Relaxed structures: Im-3m Ta(100) on Fm-3m TbN(100)

9 cells of Ta(100) on 8 of TbN(100), with [010] along [001]; the film is strained by −0.5% and −0.5% in the plane and +0.9% along its normal. The learned potential PET-MAD placed the film on the substrate, for up to three pairs of terminations. DFT then relaxed up to 6 Å on each side of the interface, with the rest of the substrate held and the rest of the film rigid, and the same atoms of each slab alone.

The interface (N72Ta63Tb72), relaxed in r2SCAN+rVV10:
207
Lattice="6.9516 6.9516 0 -6.9516 6.9516 0 0 0 44.8" pbc="T T F"
N 1.733 1.734 6.609
Tb 0 3.474 6.576
N -1.743 5.21 6.609
N 1.733 5.21 6.609
N 5.209 5.21 6.609
Tb -3.476 6.95 6.576
Tb 0 6.95 6.576
Tb 3.476 6.95 6.576
N -1.743 8.686 6.609
N 1.733 8.686 6.609
N 5.209 8.686 6.609
Tb -3.476 10.425 6.576
Tb 0 10.425 6.576
Tb 3.476 10.425 6.576
N 1.733 12.162 6.609
Tb 0 13.901 6.576
Tb -1.734 1.739 8.949
N -0.006 3.474 8.932
N 3.47 3.474 8.932
Tb -5.21 5.214 8.949
Tb -1.734 5.214 8.949
Tb 1.742 5.214 8.949
N -3.481 6.95 8.932
N -0.006 6.95 8.932
N 3.47 6.95 8.932
N 6.946 6.95 8.932
Tb -5.21 8.69 8.949
Tb -1.734 8.69 8.949
Tb 1.742 8.69 8.949
N -0.005 10.426 8.932
N 3.47 10.426 8.932
Tb -1.734 12.166 8.949
Tb 0 0 11.392
N -1.738 1.738 11.392
N 1.738 1.738 11.392
Tb -3.476 3.476 11.392
Tb 0 3.476 11.392
Tb 3.476 3.476 11.392
N -5.214 5.214 11.392
N -1.738 5.214 11.392
N 1.738 5.214 11.392
N 5.214 5.214 11.392
Tb -3.476 6.952 11.392
Tb 0 6.952 11.392
Tb 3.476 6.952 11.392
N -1.738 8.69 11.392
N 1.738 8.69 11.392
Tb 0 10.427 11.392
N 0 0 13.849
Tb -1.738 1.738 13.849
Tb 1.738 1.738 13.849
N -3.476 3.476 13.849
N 0 3.476 13.849
N 3.476 3.476 13.849
Tb -5.214 5.214 13.849
Tb -1.738 5.214 13.849
Tb 1.738 5.214 13.849
Tb 5.214 5.214 13.849
N -3.476 6.952 13.849
N 0 6.952 13.849
N 3.476 6.952 13.849
Tb -1.738 8.69 13.849
Tb 1.738 8.69 13.849
N 0 10.427 13.849
Tb 0 0 16.307
N -1.738 1.738 16.307
N 1.738 1.738 16.307
Tb -3.476 3.476 16.307
Tb 0 3.476 16.307
Tb 3.476 3.476 16.307
N -5.214 5.214 16.307
N -1.738 5.214 16.307
N 1.738 5.214 16.307
N 5.214 5.214 16.307
Tb -3.476 6.952 16.307
Tb 0 6.952 16.307
Tb 3.476 6.952 16.307
N -1.738 8.69 16.307
N 1.738 8.69 16.307
Tb 0 10.427 16.307
N 0 0 18.765
Tb -1.738 1.738 18.765
Tb 1.738 1.738 18.765
N -3.476 3.476 18.765
N 0 3.476 18.765
N 3.476 3.476 18.765
Tb -5.214 5.214 18.765
Tb -1.738 5.214 18.765
Tb 1.738 5.214 18.765
Tb 5.214 5.214 18.765
N -3.476 6.952 18.765
N 0 6.952 18.765
N 3.476 6.952 18.765
Tb -1.738 8.69 18.765
Tb 1.738 8.69 18.765
N 0 10.427 18.765
Tb 0 0 21.223
N -1.738 1.738 21.223
N 1.738 1.738 21.223
Tb -3.476 3.476 21.223
Tb 0 3.476 21.223
Tb 3.476 3.476 21.223
N -5.214 5.214 21.223
N -1.738 5.214 21.223
N 1.738 5.214 21.223
N 5.214 5.214 21.223
Tb -3.476 6.952 21.223
Tb 0 6.952 21.223
Tb 3.476 6.952 21.223
N -1.738 8.69 21.223
N 1.738 8.69 21.223
Tb 0 10.427 21.223
Tb 1.738 5.237 23.601
Tb -1.722 1.734 23.672
N -0.011 3.475 23.664
Tb -1.743 5.215 23.656
N -3.489 6.927 23.703
N -0.011 6.982 23.679
N 3.488 6.982 23.679
Tb -5.214 8.684 23.651
Tb -1.754 8.686 23.672
Tb 1.738 8.704 23.66
N -3.464 10.427 23.664
Tb 1.738 12.144 23.659
Tb -1.733 12.166 23.656
N 0.014 13.878 23.704
N 0.005 10.427 23.751
N 3.472 10.427 23.75
N 1.738 5.238 25.873
Tb 0.044 3.561 26.008
Tb 3.431 3.561 26.008
Tb 0.044 6.952 26.032
Tb 3.432 6.952 26.032
N 1.738 1.766 26.093
Tb -3.403 3.441 26.132
Tb -3.513 6.909 26.06
Tb -0.073 10.392 26.132
Tb 0.037 13.86 26.06
N -1.648 1.701 26.181
N -1.672 5.218 26.152
N 5.148 5.218 26.152
N -1.828 8.652 26.181
N 1.738 8.662 26.245
N 1.738 12.132 26.294
Ta 1.738 2.381 28.071
Ta -1.151 1.292 28.193
Ta -1.212 5.489 28.206
Ta 4.688 5.489 28.206
Ta -2.325 8.243 28.193
Ta 1.738 8.381 28.327
Ta -5.213 5.301 28.354
Ta -2.935 3.341 29.04
Ta -0.54 10.293 29.04
Ta 1.738 5.531 29.739
Ta -0.436 3.302 30.033
Ta -5.213 7.752 30.046
Ta -3.04 10.253 30.032
Ta -0.461 7.762 30.091
Ta 3.937 7.762 30.091
Ta -2.971 5.77 30.152
Ta -0.504 12.721 30.151
Ta 1.738 10.238 30.314
Ta 1.738 3.254 31.74
Ta -0.531 5.56 31.745
Ta 4.008 5.56 31.745
Ta -0.604 0.995 31.816
Ta -2.864 3.262 31.829
Ta -5.213 5.611 31.835
Ta 1.739 7.822 31.774
Ta -2.871 7.947 31.816
Ta -0.611 10.214 31.829
Ta -0.579 3.263 33.419
Ta -2.896 5.58 33.419
Ta 1.738 5.58 33.419
Ta -5.214 7.897 33.419
Ta -0.579 7.897 33.419
Ta 4.055 7.897 33.419
Ta -2.896 10.214 33.419
Ta 1.738 10.214 33.419
Ta -0.579 12.531 33.419
Ta -0.581 0.944 35.107
Ta -2.898 3.262 35.107
Ta 1.736 3.262 35.107
Ta -5.215 5.579 35.107
Ta -0.581 5.579 35.107
Ta 4.053 5.579 35.107
Ta -2.898 7.896 35.107
Ta 1.736 7.896 35.107
Ta -0.581 10.213 35.107
Ta -0.584 3.26 36.78
Ta -2.902 5.578 36.78
Ta 1.733 5.578 36.78
Ta -5.219 7.895 36.78
Ta -0.584 7.895 36.78
Ta 4.05 7.895 36.78
Ta -2.902 10.212 36.78
Ta 1.733 10.212 36.78
Ta -0.585 12.529 36.78
Ta -0.586 0.943 38.236
Ta -2.903 3.261 38.236
Ta 1.731 3.261 38.236
Ta -5.22 5.578 38.236
Ta -0.586 5.578 38.236
Ta 4.048 5.578 38.236
Ta -2.903 7.895 38.236
Ta 1.731 7.895 38.236
Ta -0.586 10.212 38.236

The strained slab of Im-3m Ta(100) alone (Ta63), relaxed in r2SCAN+rVV10:
63
Lattice="6.9516 6.9516 0 -6.9516 6.9516 0 0 0 23.04" pbc="T T F"
Ta -0.573 0.956 6.672
Ta -2.89 3.273 6.672
Ta 1.744 3.272 6.672
Ta -5.207 5.59 6.672
Ta -0.574 5.589 6.672
Ta 4.061 5.59 6.673
Ta -2.891 7.906 6.672
Ta 1.744 7.907 6.673
Ta -0.573 10.224 6.673
Ta -0.573 3.272 8.16
Ta -2.89 5.59 8.16
Ta 1.744 5.59 8.159
Ta -5.207 7.907 8.16
Ta -0.573 7.907 8.159
Ta 4.061 7.907 8.159
Ta -2.89 10.224 8.159
Ta 1.744 10.224 8.159
Ta -0.573 12.541 8.159
Ta -0.573 0.955 9.812
Ta -2.89 3.272 9.812
Ta 1.745 3.273 9.812
Ta -5.207 5.59 9.812
Ta -0.573 5.59 9.812
Ta 4.061 5.59 9.811
Ta -2.89 7.907 9.812
Ta 1.744 7.907 9.811
Ta -0.573 10.224 9.811
Ta -0.573 3.272 11.517
Ta -2.89 5.589 11.517
Ta 1.744 5.589 11.517
Ta -5.207 7.907 11.517
Ta -0.573 7.907 11.517
Ta 4.061 7.907 11.517
Ta -2.89 10.224 11.517
Ta 1.744 10.224 11.517
Ta -0.573 12.541 11.517
Ta -0.575 0.954 13.206
Ta -2.892 3.271 13.206
Ta 1.742 3.271 13.206
Ta -5.209 5.588 13.206
Ta -0.575 5.588 13.206
Ta 4.059 5.588 13.206
Ta -2.892 7.905 13.206
Ta 1.742 7.905 13.206
Ta -0.575 10.223 13.206
Ta -0.578 3.27 14.879
Ta -2.896 5.587 14.879
Ta 1.739 5.587 14.879
Ta -5.213 7.904 14.879
Ta -0.578 7.904 14.879
Ta 4.056 7.904 14.879
Ta -2.896 10.221 14.879
Ta 1.739 10.221 14.879
Ta -0.578 12.539 14.879
Ta -0.58 0.953 16.334
Ta -2.897 3.27 16.334
Ta 1.737 3.27 16.334
Ta -5.214 5.587 16.334
Ta -0.58 5.587 16.334
Ta 4.054 5.587 16.334
Ta -2.897 7.904 16.334
Ta 1.737 7.904 16.334
Ta -0.58 10.222 16.334
